Relaxed structures from a DFT study of Si at the Σ19 (116)[1-10] symmetric tilt grain boundary in bcc Mo

They can include metastable forms and reference structures, such as a clean host or a free molecule. Learned potentials proposed many of the starting structures, and made any amorphous part.

A periodic cell (Mo107Si), relaxed in r2SCAN with the first 14 atoms held:
108
Lattice="4.4559 6.867 0 -4.4559 6.867 0 0 0 28.1963" pbc="T T T"
Mo 1.114 2.808 0.49
Mo -1.114 4.983 0.503
Mo 1.114 9.675 0.49
Mo -1.114 11.85 0.503
Mo -3.342 7.111 1.03
Mo 1.114 7.111 1.03
Mo -1.114 2.448 1.872
Mo -1.114 9.315 1.872
Mo -1.114 6.894 26.593
Mo 3.342 6.894 26.593
Mo 1.114 4.845 27.133
Mo 1.114 11.712 27.133
Mo -1.114 2.544 27.307
Mo -1.114 9.411 27.307
Mo 1.114 4.706 2.21
Mo 1.114 11.572 2.211
Mo -1.114 6.813 2.654
Mo 3.341 6.813 2.653
Mo 1.114 2.094 3.331
Mo 1.114 8.961 3.331
Mo -1.115 4.305 3.751
Mo -1.114 11.173 3.75
Mo -3.343 6.462 4.243
Mo 1.114 6.462 4.243
Mo -1.114 1.756 4.823
Mo -1.114 8.623 4.824
Mo 1.114 3.942 5.301
Mo 1.114 10.809 5.301
Mo -1.114 6.115 5.787
Mo 3.341 6.114 5.793
Mo -3.342 8.274 6.338
Mo 1.113 8.274 6.338
Mo -1.115 3.583 6.841
Mo -1.114 10.451 6.843
Mo -3.343 5.757 7.339
Mo 1.115 5.756 7.339
Mo -1.114 7.913 7.888
Mo 3.342 7.914 7.888
Mo 1.117 3.226 8.378
Mo 1.11 10.093 8.378
Mo -1.114 5.395 8.876
Mo 3.342 5.397 8.899
Mo -3.34 7.566 9.41
Mo 1.113 7.567 9.41
Mo -1.114 2.873 9.928
Mo -1.114 9.737 9.931
Mo 1.119 5.072 10.383
Mo 1.109 11.939 10.383
Mo -1.113 7.216 10.975
Mo 3.342 7.212 10.981
Mo 1.112 2.493 11.459
Mo 1.117 9.36 11.459
Mo -1.114 4.738 11.865
Mo -1.114 11.593 11.947
Mo -3.339 6.892 12.536
Mo 1.111 6.892 12.537
Mo -1.114 2.051 13.03
Mo -1.114 8.94 13.05
Mo 1.146 4.382 13.277
Mo 1.082 11.25 13.278
Mo 1.133 1.923 14.619
Mo -1.114 4.039 14.584
Mo 1.096 8.79 14.618
Si -1.114 10.935 14.624
Mo 3.34 6.601 15.005
Mo -1.115 6.614 15.068
Mo 1.115 4.383 15.949
Mo 1.11 11.248 15.95
Mo -1.114 2.139 16.276
Mo -1.115 9.015 16.261
Mo -3.338 6.911 16.686
Mo 1.108 6.911 16.686
Mo -1.115 11.621 17.3
Mo -1.115 4.778 17.394
Mo 1.104 2.546 17.818
Mo 1.121 9.413 17.818
Mo -1.115 7.26 18.292
Mo 3.341 7.259 18.284
Mo 1.118 5.113 18.873
Mo 1.109 11.98 18.874
Mo -1.114 2.925 19.349
Mo -1.115 9.79 19.354
Mo -3.344 7.617 19.831
Mo 1.115 7.617 19.831
Mo -1.115 5.465 20.388
Mo 3.341 5.46 20.357
Mo 1.117 3.296 20.892
Mo 1.11 10.162 20.892
Mo -1.114 7.987 21.378
Mo 3.341 7.987 21.378
Mo -3.344 5.836 21.937
Mo 1.115 5.835 21.937
Mo -1.114 3.661 22.425
Mo -1.114 10.529 22.425
Mo -3.342 8.355 22.92
Mo 1.114 8.355 22.92
Mo -1.114 6.19 23.46
Mo 3.342 6.188 23.45
Mo 1.114 4.03 23.982
Mo 1.114 10.897 23.983
Mo -1.114 1.827 24.416
Mo -1.114 8.695 24.413
Mo -3.341 6.555 25.035
Mo 1.114 6.555 25.035
Mo -1.113 4.419 25.51
Mo -1.113 11.287 25.511
Mo 1.114 2.179 25.919
Mo 1.114 9.045 25.919

A periodic cell (Mo108Si), relaxed in r2SCAN with the first 14 atoms held:
109
Lattice="4.4559 6.867 0 -4.4559 6.867 0 0 0 28.1963" pbc="T T T"
Mo 1.114 2.808 0.49
Mo -1.114 4.983 0.503
Mo 1.114 9.675 0.49
Mo -1.114 11.85 0.503
Mo -3.342 7.111 1.03
Mo 1.114 7.111 1.03
Mo -1.114 2.448 1.872
Mo -1.114 9.315 1.872
Mo -1.114 6.894 26.593
Mo 3.342 6.894 26.593
Mo 1.114 4.845 27.133
Mo 1.114 11.712 27.133
Mo -1.114 2.544 27.307
Mo -1.114 9.411 27.307
Mo 1.114 4.705 2.19
Mo 1.113 11.571 2.189
Mo -1.116 6.81 2.622
Mo 3.341 6.809 2.623
Mo 1.113 2.088 3.305
Mo 1.113 8.954 3.305
Mo -1.117 4.306 3.719
Mo -1.116 11.173 3.719
Mo -3.345 6.459 4.206
Mo 1.111 6.458 4.205
Mo -1.117 1.75 4.786
Mo -1.116 8.617 4.783
Mo 1.112 3.937 5.255
Mo 1.11 10.805 5.255
Mo -1.117 6.109 5.733
Mo 3.338 6.109 5.735
Mo -3.346 8.265 6.282
Mo 1.111 8.266 6.28
Mo -1.116 3.573 6.777
Mo -1.118 10.442 6.782
Mo -3.347 5.745 7.276
Mo 1.109 5.747 7.275
Mo -1.12 7.905 7.811
Mo 3.338 7.903 7.815
Mo 1.11 3.215 8.31
Mo 1.107 10.084 8.31
Mo -1.12 5.383 8.798
Mo 3.337 5.392 8.802
Mo -3.346 7.56 9.321
Mo 1.106 7.561 9.311
Mo -1.121 2.849 9.838
Mo -1.115 9.73 9.857
Mo 1.109 5.033 10.288
Mo 1.112 11.91 10.298
Mo -1.115 7.204 10.861
Mo 3.336 7.201 10.88
Mo 1.118 2.469 11.366
Mo 1.103 9.354 11.376
Mo -1.13 4.679 11.794
Mo -1.116 11.588 11.813
Mo 1.023 6.876 12.318
Mo -3.264 6.872 12.39
Mo -1.109 2.031 12.934
Mo -1.105 8.955 12.988
Mo 1.067 4.323 13.193
Mo 1.123 11.214 13.224
Mo 1.15 1.913 14.621
Mo -1.122 3.955 14.611
Si 1.773 6.31 14.63
Mo 1.106 8.767 14.625
Mo -1.14 10.959 14.622
Mo -0.136 13.429 14.633
Mo -1.121 6.542 15.037
Mo 1.126 11.226 16.023
Mo 1.063 4.33 16.055
Mo -1.113 2.049 16.323
Mo -1.104 9.003 16.308
Mo -3.268 6.894 16.865
Mo 1.032 6.902 16.943
Mo -1.116 11.63 17.441
Mo -1.131 4.709 17.456
Mo 1.108 2.517 17.899
Mo 1.11 9.402 17.887
Mo -1.116 7.247 18.38
Mo 3.336 7.244 18.384
Mo 1.109 5.077 18.969
Mo 1.114 11.952 18.962
Mo -1.122 2.898 19.419
Mo -1.116 9.782 19.405
Mo -3.345 7.611 19.937
Mo 1.103 7.614 19.944
Mo -1.119 5.442 20.445
Mo 3.336 5.45 20.447
Mo 1.11 3.283 20.956
Mo 1.106 10.152 20.956
Mo -1.122 7.97 21.435
Mo 3.337 7.971 21.436
Mo -3.349 5.823 21.996
Mo 1.11 5.823 21.996
Mo -1.118 3.647 22.475
Mo -1.119 10.515 22.472
Mo -3.346 8.347 22.976
Mo 1.11 8.348 22.977
Mo -1.118 6.182 23.498
Mo 3.338 6.182 23.498
Mo 1.111 4.024 24.019
Mo 1.111 10.892 24.019
Mo -1.117 1.82 24.443
Mo -1.116 8.688 24.445
Mo -3.344 6.551 25.066
Mo 1.112 6.55 25.067
Mo -1.115 4.417 25.532
Mo -1.115 11.284 25.532
Mo 1.113 2.177 25.945
Mo 1.113 9.043 25.945

A periodic cell (Mo108Si), relaxed in r2SCAN with the first 14 atoms held:
109
Lattice="4.4559 6.867 0 -4.4559 6.867 0 0 0 28.1963" pbc="T T T"
Mo 1.114 2.808 0.49
Mo -1.114 4.983 0.503
Mo 1.114 9.675 0.49
Mo -1.114 11.85 0.503
Mo -3.342 7.111 1.03
Mo 1.114 7.111 1.03
Mo -1.114 2.448 1.872
Mo -1.114 9.315 1.872
Mo -1.114 6.894 26.593
Mo 3.342 6.894 26.593
Mo 1.114 4.845 27.133
Mo 1.114 11.712 27.133
Mo -1.114 2.544 27.307
Mo -1.114 9.411 27.307
Mo 1.114 4.699 2.188
Mo 1.115 11.566 2.186
Mo -1.114 6.802 2.621
Mo 3.342 6.802 2.621
Mo 1.115 2.074 3.299
Mo 1.115 8.941 3.3
Mo -1.113 4.292 3.717
Mo -1.114 11.159 3.717
Mo -3.342 6.441 4.203
Mo 1.114 6.442 4.204
Mo -1.114 1.728 4.78
Mo -1.113 8.595 4.78
Mo 1.115 3.914 5.25
Mo 1.115 10.78 5.249
Mo -1.113 6.083 5.729
Mo 3.342 6.083 5.729
Mo -3.341 8.238 6.269
Mo 1.115 8.234 6.277
Mo -1.112 3.541 6.775
Mo -1.114 10.408 6.776
Mo -3.341 5.712 7.265
Mo 1.115 5.713 7.271
Mo -1.113 7.865 7.809
Mo 3.343 7.865 7.809
Mo 1.115 3.178 8.303
Mo 1.115 10.036 8.304
Mo -1.114 5.346 8.785
Mo 3.344 5.346 8.785
Mo -3.34 7.523 9.28
Mo 1.116 7.502 9.322
Mo -1.109 2.803 9.844
Mo -1.115 9.671 9.844
Mo 1.115 5.007 10.296
Mo 1.116 11.848 10.256
Mo -1.102 7.148 10.872
Mo 3.335 7.148 10.873
Mo 1.116 2.447 11.376
Mo 1.115 9.234 11.363
Mo -1.1 4.631 11.764
Mo -1.125 11.498 11.764
Mo -3.336 6.855 12.216
Mo 1.116 6.819 12.461
Mo -1.104 2.022 13.015
Mo -1.123 8.891 13.014
Mo 1.115 11.047 13.109
Mo 1.115 4.312 13.206
Si -3.349 6.228 14.522
Mo 1.114 1.914 14.645
Mo -1.129 4.103 14.576
Mo 1.113 8.753 14.586
Mo -1.099 10.971 14.576
Mo -0.969 6.64 15.248
Mo 3.188 6.64 15.249
Mo 1.112 4.393 16.003
Mo 1.113 11.189 16.053
Mo -1.115 2.188 16.333
Mo -1.116 9.055 16.332
Mo 1.111 6.931 16.834
Mo -3.344 6.953 16.919
Mo -1.107 4.78 17.466
Mo -1.126 11.647 17.467
Mo 1.112 2.586 17.891
Mo 1.112 9.421 17.899
Mo -1.113 7.287 18.393
Mo 3.337 7.287 18.393
Mo 1.113 5.12 18.953
Mo 1.113 11.984 18.961
Mo -1.11 2.936 19.424
Mo -1.12 9.803 19.424
Mo -3.343 7.638 19.929
Mo 1.112 7.633 19.927
Mo -1.117 5.479 20.455
Mo 3.343 5.479 20.455
Mo 1.113 3.311 20.957
Mo 1.113 10.175 20.956
Mo -1.115 8.002 21.447
Mo 3.341 8.002 21.447
Mo -3.342 5.85 21.993
Mo 1.113 5.849 21.994
Mo -1.115 3.674 22.479
Mo -1.114 10.541 22.479
Mo -3.342 8.367 22.972
Mo 1.113 8.367 22.974
Mo -1.113 6.2 23.501
Mo 3.342 6.2 23.501
Mo 1.114 4.039 24.019
Mo 1.114 10.908 24.02
Mo -1.115 1.834 24.448
Mo -1.113 8.701 24.448
Mo -3.342 6.56 25.065
Mo 1.115 6.561 25.067
Mo -1.113 4.427 25.536
Mo -1.114 11.294 25.536
Mo 1.114 2.183 25.944
Mo 1.114 9.051 25.943

A periodic cell (Mo108Si), relaxed in r2SCAN with the first 14 atoms held:
109
Lattice="4.4559 6.867 0 -4.4559 6.867 0 0 0 28.1963" pbc="T T T"
Mo 1.114 2.808 0.49
Mo -1.114 4.983 0.503
Mo 1.114 9.675 0.49
Mo -1.114 11.85 0.503
Mo -3.342 7.111 1.03
Mo 1.114 7.111 1.03
Mo -1.114 2.448 1.872
Mo -1.114 9.315 1.872
Mo -1.114 6.894 26.593
Mo 3.342 6.894 26.593
Mo 1.114 4.845 27.133
Mo 1.114 11.712 27.133
Mo -1.114 2.544 27.307
Mo -1.114 9.411 27.307
Mo 1.114 4.689 2.188
Mo 1.114 11.555 2.188
Mo -1.115 6.789 2.615
Mo 3.341 6.788 2.617
Mo 1.114 2.049 3.295
Mo 1.113 8.916 3.295
Mo -1.114 4.266 3.715
Mo -1.115 11.135 3.714
Mo -3.342 6.411 4.201
Mo 1.113 6.412 4.201
Mo -1.114 8.557 4.771
Mo 3.342 8.557 4.773
Mo 1.115 3.873 5.245
Mo 1.113 10.74 5.245
Mo -1.115 6.039 5.724
Mo 3.342 6.041 5.724
Mo -3.343 8.184 6.272
Mo 1.114 8.184 6.272
Mo -1.114 3.488 6.769
Mo -1.114 10.353 6.766
Mo -3.344 5.653 7.261
Mo 1.115 5.653 7.261
Mo -1.113 7.794 7.796
Mo 3.342 7.801 7.798
Mo 1.108 3.096 8.295
Mo 1.119 9.963 8.295
Mo -1.114 5.274 8.774
Mo 3.342 5.271 8.761
Mo -3.341 7.432 9.316
Mo 1.115 7.432 9.316
Mo -1.113 2.727 9.834
Mo -1.113 9.554 9.811
Mo 1.102 4.916 10.255
Mo 1.128 11.783 10.255
Mo 3.343 7.073 10.809
Mo -1.112 7.059 10.879
Mo 1.11 2.316 11.383
Mo 1.119 9.182 11.383
Mo -1.113 4.525 11.743
Mo -1.114 11.286 11.658
Mo -3.224 6.75 12.427
Mo 1.001 6.75 12.429
Mo -1.114 1.977 13.058
Mo -1.114 8.822 13.099
Mo 1.125 4.208 13.159
Si 3.346 6.268 13.213
Mo 1.103 11.075 13.159
Mo -1.115 4.213 14.55
Mo -1.115 11.011 14.604
Mo 1.112 1.983 14.669
Mo 1.114 8.852 14.67
Mo -1.117 6.738 15.23
Mo 3.336 6.776 15.527
Mo 1.104 4.524 15.98
Mo 1.12 11.392 15.98
Mo -1.115 9.138 16.333
Mo -1.116 2.344 16.357
Mo -3.326 7.043 16.841
Mo 1.092 7.043 16.843
Mo -1.116 4.888 17.441
Mo -1.116 11.732 17.474
Mo 1.112 2.679 17.879
Mo 1.111 9.546 17.879
Mo -1.117 7.376 18.389
Mo 3.34 7.395 18.448
Mo -3.343 5.211 18.946
Mo 1.112 5.211 18.947
Mo -1.115 3.032 19.425
Mo -1.115 9.892 19.418
Mo -3.341 7.717 19.917
Mo 1.111 7.717 19.917
Mo -1.115 5.554 20.452
Mo 3.341 5.553 20.457
Mo 1.112 3.378 20.952
Mo 1.113 10.245 20.952
Mo -1.115 8.067 21.446
Mo 3.34 8.071 21.459
Mo -3.342 5.908 21.992
Mo 1.113 5.908 21.992
Mo -1.114 3.729 22.478
Mo -1.115 10.595 22.478
Mo -3.341 8.417 22.967
Mo 1.113 8.417 22.968
Mo -1.114 6.244 23.502
Mo 3.342 6.243 23.503
Mo 1.114 4.078 24.016
Mo 1.114 10.945 24.016
Mo -1.115 1.869 24.449
Mo -1.115 8.736 24.446
Mo -3.342 6.585 25.067
Mo 1.113 6.586 25.066
Mo -1.114 4.448 25.538
Mo -1.114 11.314 25.539
Mo 1.113 2.203 25.94
Mo 1.113 9.07 25.94

A periodic cell (Mo108Si), relaxed in r2SCAN with the first 14 atoms held:
109
Lattice="4.4559 6.867 0 -4.4559 6.867 0 0 0 28.1963" pbc="T T T"
Mo 1.114 2.808 0.49
Mo -1.114 4.983 0.503
Mo 1.114 9.675 0.49
Mo -1.114 11.85 0.503
Mo -3.342 7.111 1.03
Mo 1.114 7.111 1.03
Mo -1.114 2.448 1.872
Mo -1.114 9.315 1.872
Mo -1.114 6.894 26.593
Mo 3.342 6.894 26.593
Mo 1.114 4.845 27.133
Mo 1.114 11.712 27.133
Mo -1.114 2.544 27.307
Mo -1.114 9.411 27.307
Mo 1.114 4.71 2.185
Mo 1.114 11.577 2.185
Mo -1.115 6.817 2.615
Mo 3.341 6.816 2.617
Mo 1.114 2.098 3.306
Mo 1.113 8.965 3.305
Mo -1.115 4.32 3.712
Mo -1.114 11.186 3.712
Mo -3.343 6.474 4.203
Mo 1.113 6.473 4.203
Mo -1.114 1.771 4.775
Mo -1.114 8.636 4.778
Mo 1.114 3.959 5.25
Mo 1.113 10.825 5.25
Mo -1.115 6.132 5.724
Mo 3.341 6.131 5.724
Mo -3.341 8.289 6.283
Mo 1.111 8.289 6.283
Mo -1.115 3.605 6.767
Mo -1.115 10.47 6.77
Mo -3.341 5.777 7.271
Mo 1.111 5.777 7.271
Mo -1.114 7.939 7.802
Mo 3.341 7.944 7.785
Mo 1.115 3.249 8.301
Mo 1.111 10.116 8.301
Mo -1.115 5.424 8.783
Mo 3.341 5.427 8.784
Mo -3.337 7.592 9.329
Mo 1.108 7.592 9.329
Mo -1.114 2.905 9.818
Mo -1.115 9.76 9.839
Mo 1.116 5.09 10.291
Mo 1.11 11.957 10.29
Mo 3.341 7.265 10.793
Mo -1.115 7.241 10.863
Mo 1.128 2.531 11.368
Mo 1.099 9.398 11.369
Mo -1.115 4.764 11.784
Mo -1.115 11.591 11.762
Mo -3.298 6.925 12.421
Mo 1.068 6.925 12.421
Mo -1.115 2.211 12.866
Mo -1.114 8.977 13.015
Mo 1.121 4.391 13.214
Mo 1.106 11.259 13.214
Mo 3.34 6.65 13.655
Mo 1.129 1.916 14.584
Mo -1.115 4.081 14.592
Mo 1.098 8.785 14.585
Mo -1.115 10.964 14.653
Mo -1.115 6.632 15.101
Mo 1.103 4.374 16.023
Si 3.345 6.354 15.99
Mo 1.124 11.241 16.024
Mo -1.114 2.07 16.26
Mo -1.114 8.99 16.296
Mo -3.264 6.878 16.858
Mo 1.038 6.879 16.855
Mo -1.114 4.676 17.447
Mo -1.115 11.435 17.596
Mo 1.095 2.492 17.87
Mo 1.133 9.36 17.87
Mo -1.114 7.211 18.366
Mo 3.341 7.214 18.441
Mo 1.093 5.049 18.983
Mo 1.136 11.916 18.983
Mo -1.114 2.87 19.414
Mo -1.114 9.699 19.453
Mo -3.343 7.569 19.937
Mo 1.116 7.569 19.937
Mo -1.114 5.414 20.447
Mo 3.342 5.408 20.482
Mo 1.108 3.241 20.961
Mo 1.12 10.108 20.961
Mo -1.114 7.932 21.447
Mo 3.341 7.94 21.446
Mo -3.343 5.795 22.003
Mo 1.115 5.795 22.003
Mo -1.114 3.623 22.48
Mo -1.115 10.488 22.487
Mo -3.343 8.322 22.982
Mo 1.115 8.322 22.983
Mo -1.113 6.16 23.502
Mo 3.343 6.163 23.506
Mo 1.114 4.005 24.023
Mo 1.115 10.872 24.023
Mo -1.114 1.802 24.45
Mo -1.114 8.668 24.452
Mo -3.342 6.537 25.068
Mo 1.114 6.537 25.068
Mo -1.114 4.405 25.537
Mo -1.114 11.274 25.538
Mo 1.114 2.166 25.949
Mo 1.114 9.031 25.951

A periodic cell (Mo107Si), relaxed in r2SCAN with the first 14 atoms held:
108
Lattice="4.4559 6.867 0 -4.4559 6.867 0 0 0 28.1963" pbc="T T T"
Mo 1.114 2.808 0.49
Mo -1.114 4.983 0.503
Mo 1.114 9.675 0.49
Mo -1.114 11.85 0.503
Mo -3.342 7.111 1.03
Mo 1.114 7.111 1.03
Mo -1.114 2.448 1.872
Mo -1.114 9.315 1.872
Mo -1.114 6.894 26.593
Mo 3.342 6.894 26.593
Mo 1.114 4.845 27.133
Mo 1.114 11.712 27.133
Mo -1.114 2.544 27.307
Mo -1.114 9.411 27.307
Mo 1.114 4.707 2.208
Mo 1.113 11.574 2.208
Mo -1.115 6.816 2.649
Mo 3.341 6.816 2.649
Mo 1.113 2.098 3.33
Mo 1.113 8.964 3.329
Mo -1.115 4.311 3.747
Mo -1.115 11.177 3.747
Mo -3.344 6.467 4.242
Mo 1.112 6.468 4.242
Mo -1.115 1.763 4.82
Mo -1.115 8.63 4.82
Mo 1.112 3.949 5.299
Mo 1.113 10.816 5.297
Mo -1.114 6.123 5.782
Mo 3.339 6.123 5.781
Mo -3.344 8.281 6.333
Mo 1.112 8.283 6.331
Mo -1.115 3.591 6.835
Mo -1.117 10.458 6.835
Mo -3.344 5.766 7.333
Mo 1.112 5.765 7.341
Mo -1.117 7.925 7.883
Mo 3.34 7.924 7.882
Mo 1.111 3.237 8.379
Mo 1.111 10.103 8.372
Mo -1.115 5.41 8.87
Mo 3.338 5.41 8.87
Mo -3.344 7.58 9.404
Mo 1.112 7.582 9.402
Mo -1.111 2.885 9.924
Mo -1.121 9.752 9.924
Mo 1.111 5.08 10.403
Mo 1.111 11.949 10.364
Mo -1.121 7.233 10.972
Mo 3.345 7.233 10.972
Mo 1.112 9.379 11.446
Mo 1.112 2.52 11.48
Mo -1.105 4.753 11.878
Mo -1.128 11.621 11.878
Mo -3.345 6.901 12.528
Mo 1.112 6.919 12.531
Mo -1.12 2.093 13.036
Mo -1.114 8.96 13.036
Mo 1.112 11.261 13.243
Mo 1.112 4.452 13.371
Mo 1.113 1.899 14.622
Mo -1.109 4.059 14.634
Mo 1.113 8.759 14.586
Mo -1.121 10.924 14.633
Mo -1.126 6.633 15.061
Mo 3.348 6.632 15.062
Si 1.112 4.291 16.028
Mo 1.112 11.256 15.98
Mo -1.091 2.141 16.294
Mo -1.141 9.008 16.295
Mo -3.345 6.885 16.727
Mo 1.111 6.921 16.679
Mo -1.124 4.745 17.398
Mo -1.109 11.611 17.399
Mo 1.112 9.384 17.816
Mo 1.111 2.501 17.854
Mo -1.112 7.239 18.296
Mo 3.335 7.238 18.296
Mo 1.112 5.08 18.797
Mo 1.112 11.963 18.908
Mo -1.124 2.9 19.365
Mo -1.107 9.767 19.366
Mo -3.343 7.597 19.847
Mo 1.113 7.596 19.846
Mo -1.114 5.453 20.39
Mo 3.339 5.453 20.39
Mo 1.112 3.283 20.902
Mo 1.113 10.143 20.893
Mo -1.116 7.97 21.386
Mo 3.341 7.97 21.386
Mo -3.343 5.819 21.946
Mo 1.113 5.816 21.911
Mo -1.112 3.647 22.432
Mo -1.118 10.514 22.432
Mo -3.343 8.342 22.922
Mo 1.113 8.344 22.926
Mo -1.111 6.18 23.462
Mo 3.338 6.18 23.463
Mo 1.114 4.022 23.985
Mo 1.114 10.888 23.982
Mo -1.114 1.82 24.417
Mo -1.114 8.686 24.417
Mo -3.342 6.55 25.039
Mo 1.114 6.546 25.028
Mo -1.114 4.415 25.515
Mo -1.113 11.282 25.514
Mo 1.114 2.177 25.919
Mo 1.114 9.039 25.923

A slab (Mo107Si), relaxed in r2SCAN with the first 14 atoms held:
108
Lattice="4.4559 6.867 0 -4.4559 6.867 0 0 0 39.98" pbc="T T F"
Mo -1.113 6.954 18.646
Mo 3.343 6.954 18.646
Mo 1.115 4.88 19.193
Mo 1.115 11.747 19.193
Mo -1.113 2.616 19.312
Mo -1.113 9.483 19.312
Mo 1.115 2.745 20.704
Mo -1.113 4.949 20.741
Mo 1.115 9.612 20.704
Mo -1.113 11.816 20.741
Mo -3.341 7.062 21.288
Mo 1.115 7.062 21.288
Mo -1.113 2.389 22.086
Mo -1.113 9.256 22.086
Mo -1.116 4.093 6.512
Si -1.116 10.962 6.617
Mo 1.207 2.051 6.974
Mo 1.017 8.918 6.974
Mo -1.116 6.509 7.449
Mo 3.34 6.536 7.434
Mo 1.089 4.421 7.821
Mo 1.135 11.288 7.821
Mo -1.116 2.305 8.254
Mo -1.116 9.108 8.353
Mo -3.364 7.001 8.803
Mo 1.133 7.001 8.803
Mo -1.116 11.704 9.333
Mo -1.116 4.851 9.397
Mo 1.104 2.664 9.906
Mo 1.121 9.531 9.906
Mo -1.115 7.349 10.411
Mo 3.34 7.366 10.407
Mo -3.348 5.186 10.893
Mo 1.117 5.186 10.893
Mo -1.115 2.998 11.389
Mo -1.115 9.871 11.4
Mo -3.344 7.699 11.907
Mo 1.114 7.699 11.907
Mo -1.115 5.536 12.44
Mo 3.341 5.544 12.413
Mo 1.114 3.38 12.956
Mo 1.112 10.247 12.956
Mo -1.115 8.073 13.434
Mo 3.341 8.074 13.444
Mo -3.344 5.916 13.982
Mo 1.115 5.916 13.982
Mo -1.115 3.739 14.468
Mo -1.115 10.608 14.471
Mo -3.342 8.428 14.96
Mo 1.114 8.428 14.96
Mo -1.114 6.263 15.512
Mo 3.342 6.262 15.506
Mo 1.114 4.11 16.026
Mo 1.114 10.977 16.026
Mo -1.114 8.766 16.446
Mo -1.114 1.897 16.451
Mo -3.342 6.626 17.092
Mo 1.114 6.626 17.092
Mo -1.114 4.499 17.546
Mo -1.114 11.367 17.546
Mo 1.115 2.258 17.933
Mo 1.114 9.125 17.933
Mo 1.113 4.635 22.432
Mo 1.113 11.502 22.432
Mo -1.116 6.746 22.876
Mo 3.34 6.746 22.875
Mo 1.112 2.018 23.543
Mo 1.111 8.885 23.543
Mo -1.117 4.234 23.961
Mo -1.117 11.1 23.96
Mo -3.346 6.382 24.46
Mo 1.11 6.382 24.46
Mo -1.119 8.54 25.033
Mo 3.337 8.54 25.033
Mo 1.108 3.858 25.512
Mo 1.108 10.725 25.512
Mo -1.12 6.029 26.004
Mo 3.336 6.029 26.003
Mo -3.349 8.186 26.545
Mo 1.107 8.186 26.545
Mo -1.122 3.498 27.028
Mo -1.122 10.365 27.028
Mo -3.35 5.659 27.539
Mo 1.106 5.659 27.539
Mo -1.123 7.818 28.076
Mo 3.333 7.818 28.076
Mo 1.105 3.119 28.585
Mo 1.105 9.986 28.585
Mo -1.124 5.297 29.096
Mo 3.332 5.296 29.096
Mo -3.352 7.467 29.574
Mo 1.103 7.467 29.574
Mo -1.125 2.779 30.084
Mo -1.125 9.646 30.084
Mo 1.103 4.946 30.584
Mo 1.103 11.813 30.584
Mo -1.126 7.105 31.166
Mo 3.33 7.105 31.166
Mo 1.102 2.417 31.705
Mo 1.102 9.284 31.705
Mo -1.126 4.536 32.184
Mo -1.126 11.403 32.184
Mo -3.354 6.625 32.557
Mo 1.102 6.625 32.557
Mo -1.126 2.042 32.982
Mo -1.127 8.909 32.982
Mo 1.101 4.278 33.48
Mo 1.101 11.145 33.48

A slab (Mo108Si), relaxed in r2SCAN with the first 14 atoms held:
109
Lattice="4.4559 6.867 0 -4.4559 6.867 0 0 0 39.98" pbc="T T F"
Mo -1.113 6.954 18.646
Mo 3.343 6.954 18.646
Mo 1.115 4.88 19.193
Mo 1.115 11.747 19.193
Mo -1.113 2.616 19.312
Mo -1.113 9.483 19.312
Mo 1.115 2.745 20.704
Mo -1.113 4.949 20.741
Mo 1.115 9.612 20.704
Mo -1.113 11.816 20.741
Mo -3.341 7.062 21.288
Mo 1.115 7.062 21.288
Mo -1.113 2.389 22.086
Mo -1.113 9.256 22.086
Mo -1.113 4.174 6.501
Mo -1.113 11.041 6.501
Mo 1.115 1.929 6.999
Mo 1.115 8.796 6.999
Mo -1.113 6.519 7.424
Mo 3.343 6.519 7.424
Mo 1.115 4.43 7.796
Mo 1.115 11.297 7.796
Mo -1.113 2.311 8.276
Mo -1.113 9.178 8.276
Mo -3.341 6.999 8.816
Mo 1.115 6.999 8.816
Mo -1.113 4.839 9.397
Mo -1.113 11.706 9.397
Mo 1.115 2.671 9.897
Mo 1.115 9.538 9.897
Mo -1.113 7.359 10.406
Mo 3.343 7.359 10.406
Mo -3.341 5.187 10.884
Mo 1.115 5.187 10.884
Mo -1.113 3.008 11.396
Mo -1.113 9.875 11.396
Mo -3.341 7.707 11.908
Mo 1.115 7.707 11.908
Mo -1.113 5.546 12.44
Mo 3.343 5.546 12.44
Mo 1.115 3.385 12.954
Mo 1.115 10.252 12.954
Mo -1.113 8.074 13.436
Mo 3.343 8.074 13.436
Mo -3.341 5.915 13.975
Mo 1.115 5.915 13.975
Mo -1.113 3.742 14.47
Mo -1.113 10.609 14.47
Mo -3.341 8.43 14.959
Mo 1.115 8.43 14.959
Mo -1.113 6.264 15.511
Mo 3.343 6.264 15.511
Mo 1.115 4.111 16.023
Mo 1.115 10.978 16.023
Mo -1.113 1.899 16.448
Mo -1.113 8.766 16.448
Mo -3.341 6.627 17.088
Mo 1.115 6.627 17.088
Mo -1.113 4.5 17.548
Mo -1.113 11.367 17.548
Mo 1.115 2.259 17.933
Mo 1.115 9.125 17.933
Mo 1.115 4.636 22.433
Mo 1.115 11.504 22.433
Mo -1.114 6.748 22.877
Mo 3.343 6.748 22.877
Mo 1.114 2.021 23.544
Mo 1.114 8.887 23.543
Mo -1.114 4.234 23.962
Mo -1.113 11.101 23.962
Mo -3.342 6.385 24.461
Mo 1.114 6.384 24.462
Mo -1.115 8.544 25.034
Mo 3.343 8.544 25.034
Mo 1.114 3.862 25.511
Mo 1.114 10.728 25.512
Mo -1.115 6.033 26.005
Mo 3.342 6.033 26.005
Mo -3.342 8.192 26.546
Mo 1.114 8.19 26.536
Mo -1.115 3.505 27.032
Mo -1.113 10.372 27.032
Mo -3.342 5.668 27.538
Mo 1.113 5.665 27.543
Mo -1.116 7.819 28.079
Mo 3.342 7.819 28.079
Mo 1.113 3.123 28.588
Mo 1.113 9.992 28.579
Mo -1.115 5.294 29.101
Mo 3.341 5.294 29.101
Mo -3.343 7.453 29.596
Mo 1.113 7.463 29.561
Mo -1.129 2.778 30.093
Mo -1.101 9.645 30.093
Mo 1.113 4.974 30.603
Mo 1.113 11.809 30.581
Mo -1.121 7.105 31.168
Mo 3.347 7.105 31.168
Mo 1.113 2.443 31.656
Mo 1.113 9.285 31.674
Mo -1.111 4.543 32.174
Mo -1.119 11.41 32.174
Mo 1.113 6.716 32.545
Mo -3.343 6.65 32.631
Mo -1.108 2.078 33.054
Mo -1.123 8.945 33.054
Mo 1.113 4.22 33.499
Mo 1.113 11.052 33.484
Si 1.113 1.762 34.223
